Relaxed structures: P-6m2 WC(10-10) on I-4 Ni3P(110)

10 cells of WC(10-10) on 3 of Ni3P(110), with [1-219] along [1-13]; the film is strained by +0.6% and −2.2% in the plane and +0.5% along its normal. The learned potential PET-MAD placed the film on the substrate, for up to three pairs of terminations. DFT then relaxed up to 6 Å on each side of the interface, with the rest of the substrate held and the rest of the film rigid, and the same atoms of each slab alone.

The interface (50 C, 72 Ni, 24 P and 50 W atoms), relaxed in r2SCAN+rVV10:
196
Lattice="6.4754 6.2539 0 -6.4754 6.2539 0 0 0 38.4" pbc="T T F"
Ni 0.021 2.955 7.531
Ni -5.281 5.364 7.487
Ni -0.964 5.364 7.487
Ni 3.353 5.364 7.487
Ni -2.138 9.209 7.531
Ni 2.179 9.209 7.531
P -3.13 4.735 7.658
P 1.187 4.735 7.658
P -0.972 10.989 7.658
Ni -3.214 6.916 7.767
Ni 1.103 6.916 7.767
Ni 5.42 6.916 7.767
P 1.118 1.2 8.081
P -1.04 7.455 8.081
P 3.276 7.455 8.081
Ni -2.061 3.033 8.561
Ni 2.256 3.033 8.561
Ni 0.097 9.287 8.561
Ni -4.333 4.324 9.614
Ni -0.016 4.324 9.614
Ni 4.301 4.324 9.614
Ni -2.15 5.585 9.555
Ni 2.167 5.586 9.555
Ni 0.008 11.839 9.555
Ni -0.011 1.933 9.918
Ni -2.169 8.187 9.918
Ni 2.148 8.187 9.918
Ni -4.331 6.961 10.046
Ni -0.014 6.961 10.046
Ni 4.303 6.961 10.046
Ni -2.116 3.341 10.947
Ni 2.201 3.341 10.947
Ni 0.042 9.594 10.947
P -3.323 5.221 11.278
P 0.994 5.221 11.278
P 5.311 5.221 11.278
P 1.157 1.642 11.809
P -1.001 7.896 11.809
P 3.316 7.896 11.809
Ni -5.475 5.622 11.856
Ni -1.158 5.622 11.856
Ni 3.159 5.622 11.856
Ni -0.979 1.045 12.233
Ni -0.021 3.453 12.175
Ni -3.137 7.299 12.233
Ni 1.18 7.299 12.233
Ni -2.18 9.707 12.175
Ni 2.137 9.707 12.175
Ni -2.167 2.827 13.541
Ni 1.188 5.208 13.54
Ni -0.965 11.463 13.525
Ni 2.148 2.82 13.569
Ni -3.153 5.233 13.556
Ni -0.027 9.065 13.555
P -0.999 4.632 13.933
P 3.329 4.629 13.934
Ni -5.471 6.918 13.917
Ni 3.138 6.922 13.918
P 1.168 10.883 13.941
Ni -1.225 6.921 13.964
P 0.986 7.31 14.496
P 5.347 7.306 14.461
P -3.342 7.346 14.583
Ni 0.049 2.933 14.847
Ni -2.124 9.192 14.848
Ni 2.175 9.175 14.805
Ni -4.303 5.609 15.727
Ni 0.03 5.586 15.683
Ni 4.368 5.579 15.672
Ni 2.17 4.326 15.828
Ni -2.196 4.354 15.814
Ni -0.015 10.552 15.797
Ni 4.187 8.228 16.022
Ni -0.084 8.192 16.177
Ni 0.015 0.671 16.292
Ni 2.146 6.891 16.309
Ni -4.381 8.249 16.331
Ni -2.218 6.988 16.45
Ni 0.105 3.548 17.187
Ni -2.104 9.656 17.212
Ni 2.203 9.698 17.157
P -1.154 5.313 17.485
P 3.26 5.288 17.515
P 0.955 11.488 17.519
P -1.082 1.797 17.769
P 1.194 7.978 17.953
P -3.137 8.02 18.24
Ni -3.543 5.741 18.308
Ni 5.412 5.722 18.313
Ni -2.114 3.612 18.4
Ni 3.391 7.394 18.388
Ni 2.15 3.617 18.519
Ni 1.223 5.868 18.491
Ni -0.955 7.202 18.512
Ni 0.869 1.272 18.568
Ni 0 9.657 18.589
C -2.601 7.701 20.019
C -0.034 0.193 20.107
C 1.282 2.646 20.074
C -1.363 3.909 20.149
C 2.486 5.12 20.113
C -3.902 5.191 20.126
C -0.037 6.427 20.097
C 1.201 8.963 20.13
C -1.284 10.207 20.055
C 3.816 7.681 20.212
W 0.604 4.546 20.841
W -1.985 5.796 20.841
W 4.499 5.81 20.826
W 1.903 7.053 20.847
W -0.677 2.059 20.86
W -3.28 3.31 20.863
W 3.212 3.302 20.852
W -4.566 7.031 20.875
W -0.687 8.323 20.88
W 0.605 10.806 20.884
C -0.043 3.294 22.529
C -2.635 4.553 22.539
C 3.846 4.557 22.516
C 1.249 5.8 22.526
C -1.341 7.048 22.534
C 5.141 7.06 22.528
C -3.919 8.303 22.528
C 2.541 8.31 22.544
C -5.219 5.815 22.557
C -0.04 9.572 22.559
W 0.607 1.431 23.386
W -1.989 2.678 23.386
W 1.901 3.927 23.376
W -0.69 5.176 23.379
W -3.272 6.429 23.389
W 3.189 6.432 23.378
W 0.603 7.68 23.383
W -1.978 8.932 23.384
W 1.898 10.187 23.392
W -0.692 11.442 23.385
C -0.043 0.177 25.064
C 1.252 2.678 25.064
C -1.338 3.929 25.064
C -3.928 5.18 25.064
C 2.547 5.18 25.064
C -0.043 6.431 25.064
C -2.633 7.682 25.064
C 3.843 7.682 25.064
C 1.252 8.932 25.064
C -1.338 10.183 25.064
W -0.688 2.054 25.911
W -3.278 3.305 25.911
W 3.198 3.305 25.911
W 0.607 4.556 25.911
W -1.983 5.807 25.911
W 4.493 5.807 25.911
W -4.573 7.057 25.911
W 1.903 7.057 25.911
W -0.688 8.308 25.911
W 0.607 10.81 25.911
C -0.039 3.304 27.589
C -2.629 4.555 27.589
C 3.846 4.555 27.589
C -5.219 5.806 27.589
C 1.256 5.806 27.589
C -1.334 7.056 27.589
C 5.141 7.056 27.589
C -3.924 8.307 27.589
C 2.551 8.307 27.589
C -0.039 9.558 27.589
W 0.608 1.429 28.451
W -1.982 2.679 28.451
W 1.903 3.93 28.451
W -0.687 5.181 28.451
W -3.277 6.432 28.451
W 3.198 6.432 28.451
W 0.608 7.683 28.451
W -1.982 8.933 28.451
W 1.903 10.184 28.451
W -0.687 11.435 28.451
C -0.038 0.175 30.155
C 1.258 2.676 30.155
C -1.333 3.927 30.155
C -3.923 5.178 30.155
C 2.553 5.178 30.155
C -0.038 6.429 30.155
C -2.628 7.679 30.155
C 3.848 7.679 30.155
C 1.258 8.93 30.155
C -1.333 10.181 30.155
W -0.686 2.052 30.898
W -3.276 3.303 30.898
W 3.199 3.303 30.898
W 0.609 4.553 30.898
W -1.981 5.804 30.898
W 4.495 5.804 30.898
W -4.571 7.055 30.898
W 1.904 7.055 30.898
W -0.686 8.306 30.898
W 0.609 10.807 30.898

The strained slab of P-6m2 WC(10-10) alone (50 C and 50 W atoms), relaxed in r2SCAN+rVV10:
100
Lattice="6.4754 6.2539 0 -6.4754 6.2539 0 0 0 24" pbc="T T F"
C -0.042 0.163 6.632
C 1.253 2.664 6.632
C -1.337 3.915 6.632
C -3.928 5.166 6.632
C 2.548 5.166 6.632
C -0.042 6.416 6.632
C -2.633 7.667 6.632
C 3.843 7.667 6.632
C 1.253 8.918 6.632
C -1.338 10.169 6.632
W -0.69 2.039 7.267
W -3.28 3.289 7.267
W 3.195 3.29 7.267
W 0.605 4.54 7.267
W -1.985 5.791 7.267
W 4.49 5.791 7.267
W -4.575 7.042 7.267
W 1.9 7.042 7.267
W -0.69 8.293 7.267
W 0.605 10.794 7.267
C -0.043 3.289 8.981
C -2.633 4.54 8.981
C 3.842 4.54 8.981
C -5.223 5.791 8.981
C 1.252 5.791 8.981
C -1.338 7.042 8.981
C 5.138 7.042 8.981
C -3.928 8.293 8.981
C 2.547 8.293 8.981
C -0.043 9.543 8.981
W 0.605 1.413 9.821
W -1.985 2.664 9.821
W 1.9 3.915 9.821
W -0.69 5.166 9.821
W -3.28 6.416 9.821
W 3.195 6.416 9.821
W 0.605 7.667 9.821
W -1.985 8.918 9.821
W 1.9 10.169 9.821
W -0.69 11.42 9.821
C -0.044 0.162 11.504
C 1.251 2.664 11.504
C -1.339 3.914 11.504
C -3.929 5.165 11.504
C 2.547 5.165 11.504
C -0.044 6.416 11.504
C -2.634 7.667 11.504
C 3.842 7.667 11.504
C 1.251 8.918 11.504
C -1.339 10.168 11.504
W -0.689 2.039 12.351
W -3.279 3.29 12.351
W 3.197 3.29 12.351
W 0.607 4.541 12.351
W -1.984 5.792 12.351
W 4.492 5.792 12.351
W -4.574 7.042 12.351
W 1.902 7.042 12.351
W -0.688 8.293 12.351
W 0.607 10.795 12.351
C -0.04 3.289 14.029
C -2.63 4.54 14.029
C 3.845 4.54 14.029
C -5.22 5.791 14.029
C 1.255 5.791 14.029
C -1.335 7.042 14.029
C 5.14 7.042 14.029
C -3.925 8.292 14.029
C 2.55 8.292 14.029
C -0.04 9.543 14.029
W 0.607 1.414 14.891
W -1.983 2.665 14.891
W 1.902 3.915 14.891
W -0.688 5.166 14.891
W -3.278 6.417 14.891
W 3.197 6.417 14.891
W 0.607 7.668 14.891
W -1.983 8.918 14.891
W 1.902 10.169 14.891
W -0.688 11.42 14.891
C -0.038 0.16 16.595
C 1.257 2.661 16.595
C -1.334 3.912 16.595
C -3.924 5.163 16.595
C 2.552 5.163 16.595
C -0.038 6.414 16.595
C -2.629 7.665 16.595
C 3.847 7.665 16.595
C 1.257 8.915 16.595
C -1.334 10.166 16.595
W -0.687 2.037 17.338
W -3.277 3.288 17.338
W 3.199 3.288 17.338
W 0.608 4.539 17.338
W -1.982 5.789 17.338
W 4.494 5.789 17.338
W -4.572 7.04 17.338
W 1.903 7.04 17.338
W -0.687 8.291 17.338
W 0.608 10.793 17.338
